Relaxed surfaces of LiTi2O4 (Fd-3m)

Miller indices refer to the conventional cell with roughly a = 8.4 Å. A slab's termination, or an adsorbate's site, needn't be the most stable one. Unless it was free, the lattice is the bulk crystal's, which may come from another functional.

A (100) slab with OH added as an adsorbate (1 H, 12 Li, 49 O and 24 Ti atoms, net moment 4.8 μB), relaxed in r2SCAN with the first 43 atoms held:
86
Lattice="8.3875 0 0 0 8.3875 0 0 0 27.2813" pbc="T T F"
Li 7.339 1.048 6.534
O 2.238 0.174 7.053
O 4.053 1.923 7.053
O 6.464 4.335 7.055
O 8.214 6.15 7.055
O 0.143 2.239 7.213
O 6.148 8.245 7.213
Ti 4.081 0.015 7.326
Ti 2.21 2.082 7.326
O 1.939 4.036 7.254
Ti 8.372 4.307 7.328
Ti 6.306 6.178 7.328
O 4.352 6.449 7.254
Li 5.209 3.178 8.049
Li 1.081 7.306 8.049
Ti 6.314 0.026 9.242
Ti 8.364 2.071 9.242
O 2.017 2.189 9.184
O 0.094 4.113 9.185
Ti 2.13 4.225 9.221
Ti 4.16 6.26 9.221
O 6.197 6.372 9.185
O 4.273 8.296 9.184
O 8.289 0.096 9.321
O 6.389 2 9.321
O 4.1 4.289 9.343
O 2.191 6.195 9.343
Li 3.145 1.048 10.366
Li 7.339 5.242 10.368
O 6.399 0.111 11.231
O 8.279 1.986 11.231
O 2.208 4.302 11.24
O 4.083 6.182 11.24
Ti 6.289 2.105 11.328
Ti 4.194 4.201 11.343
Ti 2.097 6.283 11.343
Ti 0.002 8.379 11.328
O 4.3 2.204 11.449
O 1.991 8.28 11.449
O 6.187 4.091 11.456
O 0.104 6.393 11.456
Li 1.051 3.145 12.391
Li 5.24 7.339 12.391
O 6.19 2.198 13.322
O 4.299 4.078 13.333
O 1.985 6.4 13.332
O 0.102 8.289 13.323
Ti 2.093 0.013 13.439
Ti 4.194 2.085 13.443
O 4.086 0.101 13.549
O 2.211 1.985 13.531
Ti 6.294 4.187 13.455
O 8.279 4.31 13.542
O 6.393 6.184 13.548
Ti 8.386 6.303 13.454
Li 7.342 1.052 14.413
Li 3.182 5.278 14.458
O 2.188 0.088 15.442
O 4.106 1.962 15.429
O 8.262 6.197 15.44
Ti 8.36 4.248 15.535
O 6.383 4.286 15.462
Ti 6.224 6.251 15.54
Ti 2.149 2.075 15.552
O 0.105 2.194 15.586
O 2.019 4.122 15.566
Ti 4.137 8.335 15.569
O 6.199 8.31 15.584
O 4.293 6.396 15.654
Li 5.204 3.084 16.688
Li 1.08 7.338 16.751
Ti 6.344 0.103 17.424
Ti 0.001 2.007 17.436
Ti 2.248 4.241 17.41
O 1.948 2.3 17.525
O 0.137 4.075 17.54
O 6.21 6.441 17.516
O 4.375 8.263 17.488
O 4.077 4.375 17.636
O 8.239 0.162 17.691
O 6.486 1.961 17.703
O 2.282 6.129 17.778
Ti 4.135 6.303 17.872
Li 7.138 5.059 18.285
O 4.5 6.405 19.684
H 3.799 6.55 20.324

A (100) slab (12 Li, 48 O and 24 Ti atoms, net moment 4.9 μB), relaxed in r2SCAN with the first 43 atoms held:
84
Lattice="8.3875 0 0 0 8.3875 0 0 0 27.2813" pbc="T T F"
Li 7.339 1.048 6.534
O 2.238 0.174 7.053
O 4.053 1.923 7.053
O 6.464 4.335 7.055
O 8.214 6.15 7.055
O 0.143 2.239 7.213
O 6.148 8.245 7.213
Ti 4.081 0.015 7.326
Ti 2.21 2.082 7.326
O 1.939 4.036 7.254
Ti 8.372 4.307 7.328
Ti 6.306 6.178 7.328
O 4.352 6.449 7.254
Li 5.209 3.178 8.049
Li 1.081 7.306 8.049
Ti 6.314 0.026 9.242
Ti 8.364 2.071 9.242
O 2.017 2.189 9.184
O 0.094 4.113 9.185
Ti 2.13 4.225 9.221
Ti 4.16 6.26 9.221
O 6.197 6.372 9.185
O 4.273 8.296 9.184
O 8.289 0.096 9.321
O 6.389 2 9.321
O 4.1 4.289 9.343
O 2.191 6.195 9.343
Li 3.145 1.048 10.366
Li 7.339 5.242 10.368
O 6.399 0.111 11.231
O 8.279 1.986 11.231
O 2.208 4.302 11.24
O 4.083 6.182 11.24
Ti 6.289 2.105 11.328
Ti 4.194 4.201 11.343
Ti 2.097 6.283 11.343
Ti 0.002 8.379 11.328
O 4.3 2.204 11.449
O 1.991 8.28 11.449
O 6.187 4.091 11.456
O 0.104 6.393 11.456
Li 1.051 3.145 12.391
Li 5.24 7.339 12.391
O 6.183 2.198 13.328
O 4.299 4.083 13.335
O 1.988 6.395 13.331
O 0.101 8.282 13.324
Ti 2.093 0.004 13.442
Ti 4.188 2.084 13.429
Ti 8.385 6.294 13.442
O 4.081 0.105 13.539
O 2.204 1.985 13.539
Ti 6.288 4.183 13.468
O 8.276 4.303 13.549
O 6.398 6.177 13.55
Li 7.339 1.048 14.413
Li 3.146 5.243 14.416
O 2.185 0.09 15.438
O 4.092 1.994 15.429
O 8.292 6.197 15.445
Ti 8.377 4.228 15.544
O 6.39 4.292 15.495
Ti 6.323 6.278 15.545
Ti 4.156 0.025 15.558
Ti 2.125 2.061 15.558
O 0.095 2.18 15.589
O 2.021 4.1 15.604
O 4.275 6.384 15.59
O 6.196 8.31 15.603
Li 5.129 3.033 16.678
Li 1.045 7.336 16.772
Ti 8.374 1.985 17.445
Ti 4.081 6.278 17.447
Ti 6.31 0.099 17.464
O 1.935 2.255 17.528
Ti 2.195 4.213 17.466
O 4.352 8.225 17.529
O 0.114 4.041 17.553
O 6.138 6.404 17.552
O 8.206 0.151 17.725
O 6.456 1.977 17.716
O 4.073 4.36 17.718
O 2.246 6.109 17.726
Li 6.78 4.683 18.001
